Relaxed structures: F-43m CdS(110) on Pm-3m BaSnO3(110)

1 cell of CdS(110) on 1 of BaSnO3(110), with [1-10] along [001]; the film is strained by −0.5% and −0.5% in the plane and +0.5% along its normal. The learned potential PET-MAD placed the film on the substrate, for up to three pairs of terminations. DFT then relaxed up to 6 Å on each side of the interface, with the rest of the substrate held and the rest of the film rigid, and the same atoms of each slab alone.

The strained slab of F-43m CdS(110) alone (11 Cd and 11 S atoms), relaxed in r2SCAN+rVV10:
22
Lattice="4.1233 0 0 0 5.8312 0 0 0 34.56" pbc="T T F"
S 2.067 1.386 6.725
Cd 0.005 2.546 7.378
Cd 2.067 0.044 8.841
S 0.004 4.411 9.014
S 2.065 1.467 10.998
Cd 0.004 2.937 11.085
Cd 2.065 0.069 13.113
S 0.003 4.426 13.111
S 2.064 1.51 15.195
Cd 0.003 2.985 15.197
Cd 2.065 0.069 17.281
S 0.003 4.426 17.279
S 2.064 1.51 19.363
Cd 0.003 2.985 19.365
Cd 2.065 0.069 21.449
S 0.003 4.426 21.447
Cd 0.004 2.937 23.474
S 2.065 1.467 23.563
S 0.005 4.412 25.545
Cd 2.067 0.044 25.72
Cd 0.006 2.547 27.181
S 2.068 1.387 27.835
